Relaxed point defects in PbCa3Sn4O12 (Pm)

Each is one defect in a periodic cell, named by the atoms that it adds and removes. Nearby atoms may have rearranged, and its site needn't be the most stable one. Unless it was free, the lattice is the bulk crystal's, which may come from another functional.

O in place of one Sn atom (Ca12O49Pb4Sn15, charge +2), loosely relaxed in r2SCAN:
80
Lattice="-11.1662 0 0.0189 -5.5635 7.9642 -5.6947 -5.5635 -7.9642 -5.6947" pbc="T T T"
Pb -16.75 -0.095 -11.204
Pb -11.134 0.59 -10.764
O -12.861 1.545 -9.775
O -18.446 -1.69 -9.707
O -18.483 1.643 -9.692
O -12.893 -1.641 -9.599
O -10.537 -0.185 -8.912
Sn -11.131 -2.113 -8.654
Sn -16.716 -1.99 -8.561
O -16.181 0.002 -8.552
Sn -16.755 1.997 -8.577
Ca -8.285 -0.062 -8.363
O -17.244 -3.985 -8.345
O -11.759 -4.036 -8.32
O -10.618 2.853 -8.266
O -17.325 3.998 -8.311
Ca -13.738 0.093 -8.21
O -11.565 3.94 -8.077
O -9.524 -5.528 -7.358
O -9.518 -2.458 -7.379
O -15.121 -2.477 -7.317
O -15.047 2.312 -7.34
O -9.59 2.949 -7.191
O -6.898 1.622 -6.979
O -6.808 -1.646 -6.946
O -12.319 6.252 -6.903
O -12.208 -1.588 -6.846
O -17.74 -6.373 -6.749
O -12.163 1.376 -6.455
Ca -11.042 -3.966 -6.029
Ca -16.729 -3.937 -5.991
O -9.077 0.037 -5.983
Ca -16.645 3.891 -6.004
O -14.422 -0.071 -5.861
Sn -13.894 -5.946 -5.809
Ca -11.185 3.983 -5.767
Sn -8.433 -5.972 -5.695
Sn -13.964 -2.046 -5.689
Sn -8.382 -2.047 -5.705
Sn -14.03 5.903 -5.712
Sn -8.274 5.973 -5.701
Pb -5.632 0.023 -5.589
Sn -13.937 1.923 -5.563
Sn -8.396 2.03 -5.635
O -13.31 -3.968 -5.528
O -7.841 -4.005 -5.457
O -13.442 3.914 -5.539
O -7.748 3.982 -5.463
Pb -11.213 -0.205 -5.44
O -15.597 -5.584 -4.854
O -10.175 -2.222 -4.658
O -4.503 2.341 -4.565
O -10.03 -5.446 -4.476
O -4.412 -2.551 -4.486
O -10.025 2.465 -4.514
O -15.586 5.301 -4.529
O -10 5.566 -4.539
O -12.75 -1.469 -4.066
O -7.28 -1.717 -3.975
O -7.272 1.504 -4.033
O -12.963 1.709 -3.743
O -10.631 0.007 -3.262
Ca -14.061 -4.071 -3.207
Ca -13.992 3.968 -3.111
Ca -8.474 4.033 -3.142
Ca -8.285 -4.165 -3.044
O -5.01 0.007 -2.96
Sn -5.501 -1.952 -2.851
Sn -5.597 1.976 -2.885
Sn -11.161 -2.013 -2.777
Sn -11.132 2.001 -2.846
Ca -8.307 -0.041 -2.586
Ca -2.714 -0.045 -2.527
O -9.362 2.271 -1.875
O -9.441 -2.465 -1.792
O -3.732 -2.25 -1.792
O -6.746 1.5 -1.246
O -12.145 -1.444 -1.048
O -9.072 -0.056 -0.191
O -3.277 -0.002 -0.241

O in place of one Sn atom (Ca12O49Pb4Sn15, charge -2), loosely relaxed in r2SCAN:
80
Lattice="-11.1662 0 0.0189 -5.5635 7.9642 -5.6947 -5.5635 -7.9642 -5.6947" pbc="T T T"
Pb -17.334 0.217 -11.045
O -18.339 -1.584 -9.651
O -12.864 -1.672 -9.637
O -18.294 1.516 -9.569
O -12.993 1.626 -9.571
O -16.171 -0.011 -8.828
Ca -13.82 -3.76 -8.676
Sn -11.099 -1.969 -8.594
O -10.581 0.01 -8.573
Sn -16.681 -2.048 -8.543
Sn -16.666 2.043 -8.485
Sn -11.239 2.016 -8.476
O -11.567 -3.987 -8.352
O -17.265 -4.028 -8.3
Ca -13.849 -0.072 -8.257
O -17.307 4.002 -8.32
Ca -8.296 0.004 -8.201
O -11.78 4.019 -8.191
O -9.402 -5.536 -7.379
O -9.443 2.318 -7.388
O -9.411 5.436 -7.376
O -9.463 -2.355 -7.337
O -15.093 -2.35 -7.31
O -15.051 2.455 -7.328
O -15.075 5.449 -7.317
O -12.343 -1.594 -6.986
O -17.879 -1.706 -6.878
O -12.354 1.564 -6.86
O -17.827 1.715 -6.813
O -6.728 6.362 -6.834
O -12.027 6.316 -6.669
O -15.225 -5.658 -6.602
Ca -11.176 -4.044 -5.989
Ca -16.719 4.022 -5.954
Ca -10.977 4.033 -5.989
Ca -16.616 -3.964 -5.928
O -14.422 0.009 -5.926
O -8.664 -0.017 -5.855
Sn -13.941 2.001 -5.658
Sn -8.35 2.042 -5.655
Sn -13.904 5.829 -5.688
Sn -8.372 5.979 -5.679
Pb -16.26 -7.517 -5.582
Sn -8.399 -6.013 -5.648
Sn -13.907 -1.963 -5.609
Sn -8.338 -2.046 -5.627
Pb -11.123 -0.059 -5.552
O -13.288 -3.809 -5.489
Pb -5.658 -0.032 -5.468
O -7.777 -4.012 -5.447
O -13.262 3.939 -5.408
O -7.797 3.982 -5.377
O -10.184 2.272 -4.734
O -10.066 -5.499 -4.521
O -10.022 -2.455 -4.482
O -4.442 -2.438 -4.5
O -15.579 2.48 -4.532
O -4.684 -5.5 -4.399
O -15.498 5.442 -4.444
O -9.95 5.409 -4.433
O -12.789 -1.41 -3.957
O -7.17 1.589 -3.997
O -12.944 1.589 -3.928
O -7.284 -1.642 -3.842
Ca -14.018 -4.358 -3.446
Ca -8.448 -3.985 -3.14
O -4.921 -0.027 -3.012
Ca -14.012 3.991 -3.033
Sn -11.219 1.98 -2.949
Sn -5.461 1.977 -2.872
Sn -11.185 -1.986 -2.802
Sn -5.496 -2.016 -2.804
O -10.561 -0.007 -2.795
Ca -2.665 -0.015 -2.458
Ca -8.231 0.183 -2.469
O -9.289 2.289 -2.341
O -6.529 1.599 -1.2
O -1.233 1.572 -1.227
O -8.446 -0.153 -0.149
O -3.568 -0.02 -0.139

O in place of one Sn atom (Ca12O49Pb4Sn15, charge -4), loosely relaxed in r2SCAN:
80
Lattice="-11.1662 0 0.0189 -5.5635 7.9642 -5.6947 -5.5635 -7.9642 -5.6947" pbc="T T T"
Pb -17.198 0.235 -11.104
O -12.874 -1.689 -9.613
O -18.452 -1.78 -9.522
O -13.002 1.633 -9.541
O -18.371 1.602 -9.429
Sn -11.114 -1.981 -8.594
Sn -16.696 -2.023 -8.549
O -10.597 0.003 -8.532
Sn -16.69 2.03 -8.478
Sn -11.241 2.01 -8.507
O -17.319 -3.986 -8.397
O -11.575 -3.96 -8.363
Ca -8.308 -0.049 -8.369
O -17.278 4.029 -8.379
O -16.189 0.002 -8.338
Ca -13.859 -0.094 -8.231
O -11.766 3.986 -8.244
O -15.306 -5.206 -7.52
O -9.371 -5.561 -7.398
O -15.056 -2.359 -7.355
O -9.444 5.503 -7.376
O -9.468 -2.357 -7.345
O -9.507 2.387 -7.342
O -15.062 2.507 -7.316
O -15.078 5.499 -7.335
O -12.325 -1.582 -6.952
O -12.354 1.566 -6.861
O -14.763 -6.332 -6.777
O -17.827 -1.796 -6.803
O -12.204 6.241 -6.847
O -6.586 1.881 -6.704
Ca -11.23 -4.152 -5.993
Ca -16.602 -3.99 -6.002
O -8.618 0.001 -5.977
Ca -16.735 4.031 -6.003
Ca -10.966 4.061 -6.019
O -14.41 0.005 -5.892
Sn -8.349 -5.994 -5.655
Sn -8.336 -2.043 -5.652
Sn -13.953 2 -5.67
Sn -8.342 2.045 -5.664
Sn -13.887 5.805 -5.664
Sn -8.332 5.999 -5.692
O -14.012 7.755 -5.666
Pb -16.263 -7.586 -5.567
Sn -13.916 -1.979 -5.63
Pb -11.101 -0.056 -5.59
Pb -5.635 -0.039 -5.592
O -13.349 -3.84 -5.514
O -7.764 -4.012 -5.443
O -13.263 3.908 -5.438
O -7.823 4.018 -5.408
O -10.107 2.376 -4.632
O -10.01 -5.501 -4.485
O -4.681 -5.52 -4.45
O -10.035 -2.439 -4.531
O -4.46 -2.446 -4.532
O -15.59 2.486 -4.533
O -15.544 5.421 -4.468
O -9.962 5.502 -4.469
O -12.783 -1.409 -3.988
O -7.31 -1.65 -3.897
O -12.958 1.577 -3.939
O -7.337 1.7 -3.897
Ca -14.01 -4.401 -3.443
Ca -8.454 -3.976 -3.14
Ca -14.021 4.031 -3.057
O -4.953 -0.031 -3.017
Sn -11.249 2.007 -2.97
Ca -8.278 4.078 -3.027
Sn -5.534 -2.027 -2.85
O -10.536 0.035 -2.906
Sn -5.49 1.984 -2.903
Sn -11.163 -1.966 -2.84
Ca -2.688 -0.016 -2.479
Ca -8.16 0.098 -2.352
O -6.536 1.714 -1.262
O -12.293 -1.633 -1.163
O -12.294 1.674 -1.183
O -3.27 0 -0.195

O in place of one Sn atom (Ca12O49Pb4Sn15, charge -6), loosely relaxed in r2SCAN:
80
Lattice="-11.1662 0 0.0189 -5.5635 7.9642 -5.6947 -5.5635 -7.9642 -5.6947" pbc="T T T"
O -12.798 -1.522 -9.668
O -18.454 -1.639 -9.571
O -18.356 1.608 -9.485
O -12.963 1.687 -9.528
Sn -11.144 -1.988 -8.606
Sn -16.689 -1.999 -8.542
O -10.558 -0.019 -8.457
O -17.258 -3.959 -8.394
O -11.575 -3.98 -8.409
O -16.133 -0.01 -8.402
Sn -16.699 2.002 -8.443
Sn -11.176 2.004 -8.444
O -17.283 3.986 -8.289
Ca -13.824 -0.064 -8.227
O -11.73 3.982 -8.214
Ca -8.258 0.107 -8.149
Ca -13.767 -4.34 -7.693
O -9.369 2.273 -7.394
O -9.515 -5.472 -7.258
O -9.556 -2.425 -7.252
O -15.097 5.409 -7.29
O -9.425 5.459 -7.334
O -15.17 -2.465 -7.204
O -15.086 2.457 -7.239
O -15.527 -5.688 -6.992
O -12.418 -1.696 -6.992
O -12.456 1.465 -6.973
O -6.873 -6.264 -6.908
O -6.813 -1.706 -6.906
O -6.709 1.701 -6.784
O -12.178 6.219 -6.816
O -6.695 6.343 -6.838
Ca -11.047 -4.001 -5.976
Ca -11.04 4.234 -5.99
Ca -16.688 -4.046 -5.945
Ca -16.701 3.967 -5.924
O -14.312 0.004 -5.834
O -8.741 0.005 -5.771
Pb -16.267 -7.398 -5.669
Sn -13.918 5.895 -5.674
Sn -8.38 -6.026 -5.605
Sn -13.929 -1.974 -5.563
Sn -8.361 -2.025 -5.6
Pb -11.162 -0.035 -5.572
Pb -5.621 -0.017 -5.605
Sn -13.861 2.009 -5.606
Sn -8.325 5.977 -5.614
Pb -11.731 -7.63 -5.485
O -13.269 -3.849 -5.483
Sn -8.45 2.105 -5.471
O -7.772 4.011 -5.481
O -7.813 -3.989 -5.409
O -13.282 3.969 -5.433
O -10.68 2.247 -5.119
O -4.422 -2.535 -4.461
O -15.459 2.54 -4.46
O -10.009 5.593 -4.482
O -10.017 -5.477 -4.43
O -4.614 -5.503 -4.38
O -10.006 -2.488 -4.43
O -15.518 5.454 -4.445
O -6.82 1.354 -4.222
O -7.272 -1.651 -3.867
O -12.83 -1.529 -3.89
O -12.921 1.629 -3.832
O -8.945 2.216 -3.508
Ca -13.985 -4.328 -3.349
Ca -8.421 -4.024 -3.076
Sn -11.009 2.084 -3.04
Ca -13.984 4 -3.016
O -10.581 -0.019 -2.886
O -4.82 -0.038 -2.912
Sn -5.427 1.964 -2.894
Sn -11.164 -2.005 -2.771
Sn -5.488 -1.997 -2.816
Ca -8.232 0.241 -2.579
Ca -2.544 0.003 -2.395
O -6.774 1.787 -1.427
O -8.501 -0.114 -0.27
O -3.311 -0.021 -0.15

O in place of one Sn atom (Ca12O49Pb4Sn15, charge +1, atomic moments summing to 0.9 μB), loosely relaxed in r2SCAN:
80
Lattice="-11.1662 0 0.0189 -5.5635 7.9642 -5.6947 -5.5635 -7.9642 -5.6947" pbc="T T T"
Pb -16.755 -0.088 -11.197
Pb -11.171 0.518 -10.79
O -12.872 1.518 -9.798
O -18.445 -1.676 -9.688
O -18.491 1.635 -9.683
O -12.892 -1.615 -9.613
O -10.551 -0.184 -8.899
Sn -11.147 -2.112 -8.629
Sn -16.712 -2.003 -8.558
Sn -16.759 2.003 -8.575
O -16.182 -0.004 -8.535
O -17.237 -4.009 -8.365
Ca -8.293 -0.057 -8.352
O -11.765 -4.041 -8.309
O -10.555 2.918 -8.336
O -17.305 4.001 -8.303
Ca -13.73 0.114 -8.194
O -11.549 3.956 -8.11
O -9.525 -5.515 -7.366
O -9.523 -2.453 -7.362
O -15.017 5.473 -7.444
O -15.122 -2.478 -7.309
O -15.09 2.342 -7.343
O -9.567 2.946 -7.208
O -6.863 1.638 -6.972
O -6.784 -1.693 -6.929
O -12.263 -1.626 -6.88
O -12.318 6.257 -6.898
O -17.772 -6.398 -6.777
O -12.313 1.568 -6.668
O -17.687 6.507 -6.701
Ca -16.715 -3.95 -6.002
Ca -11.053 -3.943 -6.001
O -8.93 0.031 -5.998
Ca -16.638 3.932 -6.016
Sn -13.915 -5.958 -5.793
O -14.406 -0.064 -5.833
Ca -11.201 3.942 -5.794
Sn -8.434 -5.973 -5.71
Sn -13.945 -2.045 -5.676
Sn -8.385 -2.046 -5.682
Sn -14.028 5.91 -5.697
Sn -8.284 5.977 -5.694
Pb -5.627 -0.001 -5.601
Sn -13.974 1.957 -5.583
Sn -8.357 2.025 -5.635
O -13.334 -3.992 -5.522
O -7.821 -4.015 -5.463
Pb -11.214 -0.03 -5.546
O -13.451 3.944 -5.495
O -7.745 3.985 -5.452
O -15.65 -5.644 -4.881
O -10.092 -2.338 -4.584
O -4.508 2.372 -4.555
O -10.045 -5.481 -4.496
O -4.425 -2.54 -4.496
O -10.033 2.413 -4.548
O -4.425 5.321 -4.522
O -10.003 5.536 -4.538
O -7.263 -1.711 -3.961
O -12.826 -1.612 -3.968
O -7.272 1.519 -4.005
O -12.935 1.681 -3.799
Ca -14.006 -3.979 -3.184
Ca -8.303 -4.155 -3.057
O -10.604 -0.013 -3.145
Ca -13.992 3.98 -3.098
Ca -8.472 4.031 -3.13
O -4.997 0.015 -2.955
Sn -5.598 1.978 -2.875
Sn -11.138 -1.997 -2.81
Sn -5.5 -1.945 -2.85
Sn -11.125 1.966 -2.847
Ca -8.307 -0.051 -2.577
Ca -2.689 -0.062 -2.549
O -9.368 2.3 -1.869
O -3.747 -2.251 -1.773
O -6.755 1.491 -1.234
O -3.291 -0.004 -0.264
O -9.064 -0.064 -0.188

O in place of one Sn atom (Ca12O49Pb4Sn15, charge -1, atomic moments summing to 0.9 μB), loosely relaxed in r2SCAN:
80
Lattice="-11.1662 0 0.0189 -5.5635 7.9642 -5.6947 -5.5635 -7.9642 -5.6947" pbc="T T T"
Pb -17.275 0.206 -11.029
O -18.318 -1.547 -9.691
O -12.88 -1.69 -9.619
O -18.288 1.507 -9.591
O -12.993 1.632 -9.567
O -16.168 -0.008 -8.839
O -10.588 0.012 -8.797
Sn -11.105 -1.983 -8.607
Sn -16.678 -2.044 -8.545
Sn -16.672 2.046 -8.483
Sn -11.253 2.026 -8.466
O -17.263 -4.033 -8.29
O -11.573 -4.003 -8.338
Ca -13.852 -0.071 -8.25
O -17.321 4.007 -8.304
Ca -8.297 0.004 -8.212
O -11.776 4.028 -8.182
O -9.383 -5.56 -7.383
O -9.459 -2.323 -7.365
O -9.453 2.289 -7.403
O -9.403 5.457 -7.37
O -15.088 -2.348 -7.313
O -15.051 2.444 -7.325
O -15.068 5.433 -7.327
O -12.311 -1.573 -6.979
O -17.887 -1.701 -6.895
O -12.343 1.545 -6.854
O -17.842 1.693 -6.827
O -6.675 6.415 -6.771
O -12.071 6.37 -6.689
O -15.178 -5.637 -6.569
Ca -11.185 -4.043 -5.98
Ca -10.972 4.035 -5.983
Ca -16.637 -3.928 -5.927
O -14.412 0.006 -5.912
O -8.695 -0.018 -5.864
Ca -16.716 4 -5.944
Sn -13.938 1.999 -5.654
Sn -8.35 2.033 -5.661
Sn -13.92 5.819 -5.689
Sn -8.366 5.982 -5.668
Pb -16.214 -7.428 -5.571
Sn -8.409 -6.011 -5.634
Sn -13.905 -1.961 -5.608
Sn -8.348 -2.043 -5.637
O -7.79 -4.01 -5.462
O -13.304 -3.814 -5.503
Pb -11.134 -0.075 -5.493
Pb -5.652 -0.033 -5.472
O -13.253 3.937 -5.404
O -7.802 3.979 -5.397
O -10.165 2.29 -4.715
O -10.072 -5.492 -4.515
O -10.032 -2.442 -4.486
O -4.433 -2.445 -4.494
O -15.576 2.468 -4.524
O -15.507 5.42 -4.452
O -4.707 -5.489 -4.404
O -9.957 5.412 -4.439
O -7.173 1.583 -3.999
O -7.274 -1.649 -3.865
O -12.793 -1.429 -3.929
O -12.944 1.588 -3.912
Ca -14.015 -4.346 -3.437
Ca -8.449 -3.986 -3.144
O -4.923 -0.03 -3.02
Sn -11.214 1.982 -2.962
Ca -14.021 3.985 -3.033
Ca -8.266 4.188 -2.997
Sn -5.464 1.967 -2.866
Sn -11.178 -1.986 -2.78
Sn -5.493 -2.01 -2.806
O -10.553 -0.001 -2.789
Ca -2.679 -0.014 -2.453
Ca -8.204 0.138 -2.481
O -9.284 2.264 -2.292
O -6.532 1.56 -1.189
O -1.187 1.557 -1.175
O -8.558 -0.166 -0.153
O -3.579 -0.017 -0.127

O in place of one Sn atom (Ca12O49Pb4Sn15, charge -3, atomic moments summing to 0.9 μB), loosely relaxed in r2SCAN:
80
Lattice="-11.1662 0 0.0189 -5.5635 7.9642 -5.6947 -5.5635 -7.9642 -5.6947" pbc="T T T"
Pb -17.329 0.289 -11.131
O -18.422 -1.692 -9.575
O -12.862 -1.667 -9.623
O -12.983 1.633 -9.56
O -18.327 1.543 -9.516
Ca -13.824 -3.759 -8.668
Sn -11.096 -1.966 -8.6
O -10.563 0.009 -8.564
Sn -16.691 -2.022 -8.54
O -16.156 -0.011 -8.544
Sn -16.668 2.015 -8.479
Sn -11.23 2.014 -8.481
O -11.568 -3.966 -8.384
O -17.243 -4.023 -8.302
O -17.294 3.99 -8.329
Ca -13.848 -0.065 -8.241
Ca -8.272 -0.013 -8.228
O -11.769 4 -8.217
O -9.421 -5.529 -7.37
O -9.453 2.344 -7.384
O -9.424 5.466 -7.365
O -15.101 -2.385 -7.289
O -9.481 -2.375 -7.324
O -15.049 2.465 -7.317
O -15.076 5.436 -7.318
O -12.343 -1.593 -6.983
O -6.712 -1.736 -6.864
O -12.35 1.554 -6.865
O -6.657 1.755 -6.798
O -6.699 6.319 -6.832
O -12.106 6.245 -6.74
O -15.22 -5.663 -6.618
Ca -11.167 -4.061 -6.009
Ca -16.725 4.021 -5.968
Ca -10.98 4.064 -5.998
Ca -16.609 -3.967 -5.936
O -14.399 0.004 -5.898
O -8.677 -0.017 -5.882
Sn -8.375 -6.01 -5.651
Sn -13.935 2.001 -5.658
Sn -8.361 2.046 -5.659
Sn -13.895 5.829 -5.683
Sn -8.353 5.99 -5.674
Pb -16.262 -7.526 -5.588
Sn -13.904 -1.971 -5.604
Sn -8.344 -2.048 -5.627
O -13.273 -3.81 -5.483
Pb -11.128 -0.062 -5.55
Pb -5.653 -0.027 -5.512
O -7.773 -4.015 -5.445
O -13.262 3.925 -5.41
O -7.814 3.992 -5.369
O -10.199 2.282 -4.745
O -10.045 -5.506 -4.507
O -10.024 -2.462 -4.488
O -4.439 -2.443 -4.494
O -15.574 2.484 -4.535
O -15.517 5.445 -4.463
O -4.672 -5.509 -4.407
O -9.952 5.453 -4.432
O -7.18 1.58 -4.029
O -7.293 -1.64 -3.862
O -12.788 -1.422 -3.947
O -12.942 1.582 -3.928
Ca -14.002 -4.374 -3.446
Ca -8.447 -3.996 -3.135
O -4.942 -0.022 -2.99
Sn -11.218 1.984 -2.952
Ca -13.991 4.018 -3.034
Sn -5.474 1.993 -2.899
Sn -11.175 -1.999 -2.803
Sn -5.513 -2.019 -2.814
O -10.561 -0.012 -2.805
Ca -2.669 -0.019 -2.457
Ca -8.226 0.182 -2.471
O -9.288 2.283 -2.358
O -6.623 1.702 -1.292
O -1.22 1.599 -1.247
O -8.474 -0.16 -0.157
O -3.401 -0.012 -0.163

O in place of one Sn atom (Ca12O49Pb4Sn15, charge -5, atomic moments summing to 0.9 μB), loosely relaxed in r2SCAN:
80
Lattice="-11.1662 0 0.0189 -5.5635 7.9642 -5.6947 -5.5635 -7.9642 -5.6947" pbc="T T T"
O -12.802 -1.545 -9.665
O -18.449 -1.644 -9.534
O -18.352 1.613 -9.477
O -12.97 1.69 -9.523
Sn -11.147 -1.987 -8.6
Sn -16.665 -2.003 -8.548
O -10.577 -0.015 -8.467
O -17.264 -3.952 -8.373
O -11.566 -3.984 -8.378
O -16.132 -0.008 -8.376
Sn -16.688 2.008 -8.45
Sn -11.193 2.003 -8.446
O -17.287 3.986 -8.289
Ca -13.823 -0.069 -8.248
Ca -8.279 0.105 -8.176
O -11.738 3.986 -8.217
Ca -13.758 -4.368 -7.696
O -9.387 2.274 -7.395
O -9.505 -5.472 -7.256
O -9.523 -2.403 -7.261
O -15.088 5.441 -7.296
O -9.423 5.455 -7.348
O -15.141 -2.473 -7.23
O -15.091 2.479 -7.239
O -15.517 -5.687 -7.008
O -12.417 -1.647 -6.974
O -12.468 1.452 -6.948
O -6.72 -1.651 -6.825
O -6.693 1.66 -6.783
O -12.187 6.244 -6.827
O -6.698 6.33 -6.839
Ca -11.035 -3.999 -5.962
Ca -11.051 4.239 -6.001
Ca -16.688 -4.049 -5.945
Ca -16.699 4.003 -5.929
O -14.458 0.008 -5.836
O -8.739 0.007 -5.796
Pb -16.275 -7.408 -5.664
Sn -13.921 5.901 -5.658
Sn -8.373 -6.026 -5.607
Sn -13.936 -1.983 -5.575
Sn -8.358 -2.016 -5.593
Pb -11.16 -0.034 -5.552
Pb -5.64 0.003 -5.605
Sn -13.882 2.025 -5.608
Sn -8.325 5.966 -5.619
Pb -11.728 -7.635 -5.471
O -13.263 -3.852 -5.49
Sn -8.479 2.101 -5.494
O -7.771 3.99 -5.484
O -7.813 -3.979 -5.419
O -13.287 3.978 -5.429
O -10.657 2.282 -5.075
O -4.455 -2.496 -4.502
O -15.484 2.545 -4.467
O -4.353 5.456 -4.455
O -10.014 5.591 -4.5
O -10.012 -5.477 -4.434
O -4.623 -5.504 -4.381
O -10.006 -2.475 -4.431
O -6.803 1.286 -4.232
O -7.25 -1.624 -3.885
O -12.833 -1.511 -3.916
O -12.928 1.617 -3.854
O -8.869 2.142 -3.517
Ca -13.988 -4.338 -3.361
Ca -8.427 -4.016 -3.077
O -4.798 -0.042 -2.963
Sn -11.019 2.077 -3.026
Ca -13.987 3.999 -3.019
O -10.596 -0.016 -2.875
Sn -5.407 1.956 -2.879
Sn -11.173 -2.004 -2.775
Sn -5.483 -1.997 -2.819
Ca -8.238 0.172 -2.542
Ca -2.535 -0.001 -2.394
O -6.766 1.743 -1.441
O -1.305 1.702 -1.222
O -8.5 -0.106 -0.22
O -3.308 -0.023 -0.147

Ca in place of one O atom (Ca13O47Pb4Sn16, charge +2), loosely relaxed in r2SCAN:
80
Lattice="-11.1662 0 0.0189 -5.5635 7.9642 -5.6947 -5.5635 -7.9642 -5.6947" pbc="T T T"
Pb -11.133 0.002 -11.289
Pb -16.728 0.044 -11.189
O -18.385 -1.629 -9.625
O -12.86 -1.602 -9.568
O -12.939 1.591 -9.6
O -18.506 1.711 -9.545
Sn -16.685 -2.044 -8.562
O -10.63 -0.025 -8.551
Sn -11.231 1.917 -8.556
Sn -11.135 -2.034 -8.53
O -16.181 -0.051 -8.479
Sn -16.694 1.932 -8.498
O -11.61 3.995 -8.491
O -17.229 -4.018 -8.437
Ca -8.346 -0.087 -8.359
O -11.679 -3.989 -8.322
O -16.821 3.969 -8.294
Ca -13.868 -0.017 -8.174
Ca -7.652 4.091 -7.624
O -9.496 2.494 -7.47
O -15.03 -2.443 -7.372
O -9.472 -2.425 -7.354
O -9.477 5.525 -7.411
O -9.506 -5.514 -7.306
O -15.031 2.303 -7.273
O -14.989 5.61 -7.317
O -17.868 -6.253 -6.882
O -17.874 6.108 -6.874
O -12.272 -6.296 -6.842
O -17.825 -1.798 -6.847
O -12.255 -1.705 -6.823
O -12.262 1.686 -6.827
O -12.245 6.309 -6.838
Ca -16.775 -4.012 -6.156
Ca -11.093 -4.011 -5.955
O -8.74 -0.046 -6.017
Ca -11.037 3.933 -6.018
Ca -16.377 4.049 -5.874
O -14.328 -0.032 -5.813
Sn -13.928 -5.986 -5.686
Sn -8.348 -5.955 -5.677
Sn -13.907 -2.024 -5.684
Sn -8.333 -2.045 -5.681
Sn -8.208 1.924 -5.694
Pb -5.562 -0.075 -5.571
Pb -11.113 -0.006 -5.562
Sn -13.895 1.989 -5.606
Sn -13.866 5.946 -5.639
Sn -8.349 6.029 -5.566
O -13.357 3.971 -5.466
O -13.499 -4.011 -5.42
O -7.798 -4.001 -5.417
O -7.72 4.033 -5.438
O -4.621 -5.714 -4.686
O -4.604 -2.255 -4.676
O -9.934 2.365 -4.58
O -10.041 -5.621 -4.503
O -9.992 -2.443 -4.534
O -4.357 2.467 -4.455
O -10.01 5.503 -4.533
O -4.36 5.571 -4.457
O -7.308 -1.516 -3.963
O -12.904 -1.828 -3.857
O -12.816 1.551 -3.941
O -7.271 1.649 -3.877
Ca -3.8 -4.007 -3.648
Ca -8.494 -4.047 -3.075
Ca -8.397 3.915 -3.115
Ca -13.995 3.977 -3.055
Sn -11.053 -1.966 -2.874
O -4.991 0.024 -2.933
Sn -11.113 1.987 -2.904
Sn -5.648 -1.912 -2.848
O -10.597 -0.002 -2.814
Sn -5.54 2.016 -2.844
Ca -2.678 -0.065 -2.6
Ca -8.286 0.047 -2.512
O -9.478 2.365 -1.688
O -3.193 -0.002 -0.274
O -8.761 -0.013 -0.127

Ca in place of one O atom (Ca13O47Pb4Sn16, charge +4), loosely relaxed in r2SCAN:
80
Lattice="-11.1662 0 0.0189 -5.5635 7.9642 -5.6947 -5.5635 -7.9642 -5.6947" pbc="T T T"
Pb -16.694 -0.004 -11.221
O -12.88 -1.741 -9.666
O -12.939 1.679 -9.616
O -18.411 -1.497 -9.533
Ca -20.281 0.065 -9.415
O -18.412 1.627 -9.41
Sn -16.512 2.127 -8.693
Sn -16.623 -2.106 -8.548
Sn -11.193 -2.031 -8.533
Sn -11.24 2.05 -8.533
O -16.2 0.082 -8.412
O -11.648 4.006 -8.369
O -17.278 -3.998 -8.32
O -11.664 -3.975 -8.348
O -10.985 0.013 -8.341
Ca -13.797 -0.073 -8.247
O -17.244 3.954 -8.243
Ca -18.379 0.027 -7.706
O -9.467 -5.547 -7.388
O -14.969 -2.391 -7.382
O -9.469 5.532 -7.388
O -15.097 -5.476 -7.314
O -9.499 -2.349 -7.316
O -9.471 2.333 -7.319
O -15.105 2.512 -7.293
O -15.049 5.585 -7.314
O -17.889 -6.277 -6.872
O -12.254 -6.289 -6.87
O -17.862 6.245 -6.874
O -17.713 -1.827 -6.759
O -12.281 -1.745 -6.804
O -12.308 1.802 -6.795
O -12.213 6.304 -6.841
Ca -16.665 -3.99 -5.968
Ca -11.045 -3.882 -6.028
Ca -11.121 3.986 -5.998
O -8.56 0.05 -5.948
Ca -16.568 4.158 -5.928
O -14.327 0.009 -5.848
Sn -13.888 -5.863 -5.742
Sn -8.344 -5.925 -5.708
Pb -11.204 0.001 -5.665
Sn -13.854 5.942 -5.69
Sn -8.356 5.905 -5.71
Sn -13.91 -2.039 -5.631
Sn -8.31 -2.027 -5.65
Sn -13.945 2.062 -5.62
O -7.729 3.899 -5.592
O -7.765 -3.977 -5.471
Sn -8.511 2.032 -5.525
O -13.374 4.029 -5.359
O -13.343 -3.983 -5.334
Pb -5.411 -0.044 -5.35
O -10.008 -5.436 -4.65
O -4.508 -2.264 -4.61
O -10.03 5.543 -4.564
O -9.963 -2.431 -4.475
O -4.469 2.477 -4.543
O -4.353 -5.701 -4.432
O -10.07 2.555 -4.446
O -4.354 5.779 -4.45
O -12.838 -1.616 -3.934
O -7.261 -1.612 -3.918
O -12.865 1.607 -3.942
O -7.327 1.682 -3.905
Ca -8.368 -3.907 -3.111
Ca -8.38 3.986 -3.097
Ca -13.958 -4.067 -2.983
O -5.023 0.02 -3.019
Ca -13.995 4.037 -3.01
Sn -11.128 -1.992 -2.876
Sn -11.176 2.01 -2.852
Sn -5.555 2.046 -2.862
Sn -5.546 -2.01 -2.844
O -10.616 0.021 -2.716
Ca -2.695 0.007 -2.603
Ca -8.269 -0.008 -2.546
O -8.671 0.041 -0.194
O -3.156 -0.014 -0.23
Pb -0.158 -0.008 -0.076
